Relaxed surfaces of Ag2GeTe2S (Cmc21)

Miller indices refer to the conventional cell with roughly a = 13.3 Å, b = 7.5 Å, c = 7.0 Å. A slab's termination, or an adsorbate's site, needn't be the most stable one. Unless it was free, the lattice is the bulk crystal's, which may come from another functional.

A (100) slab (8 Ag, 4 Ge, 4 S and 8 Te atoms), relaxed in RPBE:
24
Lattice="7.0523 0 0 0 7.5864 0 0 0 25.5146" pbc="T T F"
Te 0.713 1.521 7.155
Te 4.239 6.065 7.155
Ag 3.305 0.97 8.02
Ag 6.831 6.617 8.02
Ge 0.069 2.691 9.369
S 4.61 2.766 9.417
S 1.084 4.821 9.417
Ge 3.595 4.895 9.369
Ag 3.573 1.327 11.366
Ag 0.047 6.259 11.366
Te 0.765 1.416 11.546
Te 4.291 6.171 11.546
Te 4.291 2.378 13.969
Te 0.765 5.209 13.969
Ag 0.047 2.466 14.148
Ag 3.573 5.121 14.148
S 1.084 1.027 16.097
Ge 3.595 1.102 16.145
Ge 0.069 6.485 16.145
S 4.61 6.559 16.097
Ag 6.831 2.823 17.495
Ag 3.305 4.763 17.495
Te 4.239 2.272 18.36
Te 0.713 5.314 18.36

A (100) slab with H added as an adsorbate (8 Ag, 4 Ge, 1 H, 4 S and 8 Te atoms, net moment 1 μB), relaxed in RPBE with the first 16 atoms held:
25
Lattice="7.0523 0 0 0 7.5864 0 0 0 25.5146" pbc="T T F"
Te 0.713 1.521 5.905
Te 4.239 6.065 5.905
Ag 3.305 0.97 6.77
Ag 6.831 6.617 6.77
Ge 0.069 2.691 8.119
Ge 3.595 4.895 8.119
S 4.61 2.766 8.167
S 1.084 4.821 8.167
Ag 3.573 1.327 10.116
Ag 0.047 6.259 10.116
Te 0.765 1.416 10.296
Te 4.291 6.171 10.296
Te 4.291 2.378 12.719
Te 0.765 5.209 12.719
Ag 0.047 2.466 12.898
Ag 3.573 5.121 12.898
S 4.262 6.681 14.777
Ge 3.44 1.313 14.941
Ge 0.156 6.588 14.94
S 1.106 1.244 14.962
H 3.698 6.204 15.922
Ag 6.853 3.076 16.516
Te 4.417 1.947 17.282
Ag 2.63 3.923 17.306
Te 0.579 5.608 17.408

A (100) slab with H added as an adsorbate (8 Ag, 4 Ge, 1 H, 4 S and 8 Te atoms), relaxed in RPBE with the first 16 atoms held:
25
Lattice="7.0523 0 0 0 7.5864 0 0 0 25.5146" pbc="T T F"
Te 0.713 1.521 5.905
Te 4.239 6.065 5.905
Ag 3.305 0.97 6.77
Ag 6.831 6.617 6.77
Ge 0.069 2.691 8.119
Ge 3.595 4.895 8.119
S 4.61 2.766 8.167
S 1.084 4.821 8.167
Ag 3.573 1.327 10.116
Ag 0.047 6.259 10.116
Te 0.765 1.416 10.296
Te 4.291 6.171 10.296
Te 4.291 2.378 12.719
Te 0.765 5.209 12.719
Ag 0.047 2.466 12.898
Ag 3.573 5.121 12.898
Ge 6.983 6.509 14.82
S 4.604 6.597 14.812
Ge 3.398 1.129 14.918
S 0.79 1.052 14.952
Ag 4.06 4.534 16.03
Ag 6.616 2.76 16.412
H 2.174 5.094 16.745
Te 0.52 5.294 17.197
Te 4.033 2.179 17.305

A (100) slab with H added as an adsorbate (8 Ag, 4 Ge, 1 H, 4 S and 8 Te atoms, net moment 0.9 μB), relaxed in RPBE with the first 16 atoms held:
25
Lattice="7.0523 0 0 0 7.5864 0 0 0 25.5146" pbc="T T F"
Te 0.713 1.521 5.905
Te 4.239 6.065 5.905
Ag 3.305 0.97 6.77
Ag 6.831 6.617 6.77
Ge 0.069 2.691 8.119
Ge 3.595 4.895 8.119
S 4.61 2.766 8.167
S 1.084 4.821 8.167
Ag 3.573 1.327 10.116
Ag 0.047 6.259 10.116
Te 0.765 1.416 10.296
Te 4.291 6.171 10.296
Te 4.291 2.378 12.719
Te 0.765 5.209 12.719
Ag 0.047 2.466 12.898
Ag 3.573 5.121 12.898
S 0.96 0.905 14.748
Ge 3.59 1.097 14.948
Ge 6.98 6.408 14.892
S 4.605 6.466 14.914
Ag 0.557 2.899 16.091
Ag 3.286 4.811 16.454
Te 0.65 5.341 17.185
Te 4.519 2.461 17.33
H 3.18 1.731 18.058

A (100) slab (8 Ag, 4 Ge, 4 S and 8 Te atoms), relaxed in RPBE with the first 16 atoms held:
24
Lattice="7.0523 0 0 0 7.5864 0 0 0 25.5146" pbc="T T F"
Te 0.713 1.521 5.905
Te 4.239 6.065 5.905
Ag 3.305 0.97 6.77
Ag 6.831 6.617 6.77
Ge 0.069 2.691 8.119
Ge 3.595 4.895 8.119
S 4.61 2.766 8.167
S 1.084 4.821 8.167
Ag 3.573 1.327 10.116
Ag 0.047 6.259 10.116
Te 0.765 1.416 10.296
Te 4.291 6.171 10.296
Te 4.291 2.378 12.719
Te 0.765 5.209 12.719
Ag 0.047 2.466 12.898
Ag 3.573 5.121 12.898
Ge 3.599 1.024 14.843
S 4.612 6.52 14.787
Ge 7.03 6.518 14.838
S 1.05 1.035 14.852
Ag 6.784 2.862 16.275
Ag 2.562 4.001 16.882
Te 4.272 1.961 17.171
Te 0.346 5.463 17.202
